Relaxed surfaces of W2TeI2 (Cmcm)

Miller indices refer to the conventional cell with roughly a = 18.5 Å, b = 7.2 Å, c = 13.4 Å. A slab's termination, or an adsorbate's site, needn't be the most stable one. Unless it was free, the lattice is the bulk crystal's, which may come from another functional.

A (100) slab (24 I, 12 Te and 24 W atoms), relaxed in r2SCAN+rVV10:
60
Lattice="7.2348 0 0 0 13.4424 0 0 0 30.4842" pbc="T T F"
I 1.282 3.361 7.369
I 5.953 10.082 7.369
I 5.428 0.787 7.76
I 5.428 5.934 7.76
I 1.807 7.508 7.76
I 1.807 12.656 7.76
W 0.551 1.238 9.264
W 0.551 5.483 9.264
W 6.684 7.959 9.264
W 6.684 12.205 9.264
W 5.526 0.723 10.607
Te 2.883 1.762 10.608
Te 6.501 3.361 10.61
Te 2.883 4.959 10.608
W 5.526 5.998 10.607
W 1.709 7.444 10.607
Te 4.352 8.484 10.608
Te 0.734 10.082 10.61
Te 4.352 11.68 10.608
W 1.709 12.72 10.607
W 0.553 1.237 11.953
W 0.553 5.484 11.953
W 6.682 7.958 11.953
W 6.682 12.205 11.953
I 5.423 0.8 13.446
I 5.423 5.921 13.446
I 1.812 7.521 13.446
I 1.812 12.642 13.446
I 1.294 3.361 13.851
I 5.941 10.082 13.851
I 4.912 3.361 16.633
I 2.323 10.082 16.633
I 1.806 0.8 17.038
I 1.806 5.921 17.038
I 5.429 7.521 17.038
I 5.429 12.642 17.038
W 4.17 1.237 18.532
W 4.17 5.484 18.532
W 3.065 7.958 18.532
W 3.065 12.205 18.532
W 1.908 0.723 19.877
Te 6.5 1.762 19.876
Te 2.884 3.361 19.874
Te 6.5 4.959 19.876
W 1.908 5.998 19.877
W 5.326 7.444 19.877
Te 0.735 8.484 19.876
Te 4.351 10.082 19.874
Te 0.735 11.68 19.876
W 5.326 12.72 19.877
W 4.168 1.238 21.22
W 4.168 5.483 21.22
W 3.067 7.959 21.22
W 3.067 12.205 21.22
I 1.81 0.787 22.724
I 1.81 5.934 22.724
I 5.424 7.508 22.724
I 5.424 12.656 22.724
I 4.899 3.361 23.116
I 2.335 10.082 23.116

A (401) slab (36 I, 18 Te and 36 W atoms), relaxed in r2SCAN+rVV10 with the first 62 atoms held:
90
Lattice="7.2348 0 0 3.6174 28.4355 0 0 0 32.7902" pbc="T T F"
I 4.914 17.848 11.748
W 3.064 22.812 12.045
Te 7.969 26.768 12.103
W 0.554 1.607 12.397
Te 4.348 25.258 12.624
W 4.171 20.474 12.85
I 9.041 15.56 12.962
Te 7.969 23.748 13.144
W 10.299 27.704 13.203
I 1.297 4.233 13.499
I 5.429 14.043 13.485
W 5.325 22.766 13.482
I 2.321 11.493 13.938
I 5.424 1.683 13.952
W 9.144 21.395 13.954
W 4.171 16.458 14.234
Te 6.501 20.414 14.293
I 1.811 0.167 14.474
W 3.064 23.688 14.586
Te 2.887 18.903 14.813
W 3.064 14.119 15.039
I 5.429 9.205 15.151
Te 6.501 17.393 15.333
W 4.171 21.349 15.392
I 1.806 7.689 15.674
W 9.144 16.412 15.671
I 9.556 26.314 15.688
I 4.914 5.138 16.127
W 5.325 15.041 16.144
I 5.429 23.764 16.141
W 3.064 10.103 16.423
Te 7.969 14.059 16.482
I 9.041 22.247 16.663
W 4.171 17.333 16.775
Te 4.348 12.549 17.002
W 4.171 7.764 17.229
I 1.806 2.85 17.341
Te 7.969 11.039 17.522
W 3.064 14.995 17.581
I 5.429 1.334 17.863
W 5.325 10.057 17.86
I 4.914 19.959 17.877
W 1.909 8.686 18.333
I 9.041 17.409 18.33
I 5.938 27.219 18.316
W 4.171 3.748 18.612
Te 6.501 7.704 18.671
I 5.429 15.893 18.853
W 3.064 10.979 18.965
Te 2.887 6.194 19.191
W 3.064 1.41 19.418
I 9.046 24.931 19.53
Te 6.501 4.684 19.712
W 4.171 8.64 19.77
W 1.909 3.702 20.05
I 2.321 13.605 20.066
I 5.424 23.415 20.052
W 5.325 2.331 20.522
I 5.429 11.054 20.519
W 6.681 25.829 20.801
Te 0.734 1.35 20.86
I 1.806 9.538 21.042
I 9.103 28.259 8.561
I 5.447 26.78 9.11
I 9.578 24.204 9.556
W 0.542 0.683 9.932
I 6.545 3.158 10.335
W 10.306 26.815 10.679
Te 2.864 1.838 10.844
I 5.424 21.9 10.768
W 5.517 0.694 11.289
I 9.046 20.406 11.284
W 5.345 27.783 11.772
W 4.169 4.623 21.154
Te 7.977 28.261 21.383
W 7.753 23.53 21.636
Te 4.356 26.741 21.913
W 3.068 2.28 21.957
W 8.968 25.732 22.246
I 4.903 7.251 22.253
I 1.813 4.685 22.724
W 5.496 24.362 22.714
Te 10.08 23.172 23.099
I 5.425 3.197 23.234
W 6.687 26.696 23.338
Te 6.564 21.922 23.519
W 7.757 24.338 24.056
I 2.355 0.879 24.445
I 9.047 26.688 24.914
I 5.47 25.22 25.423
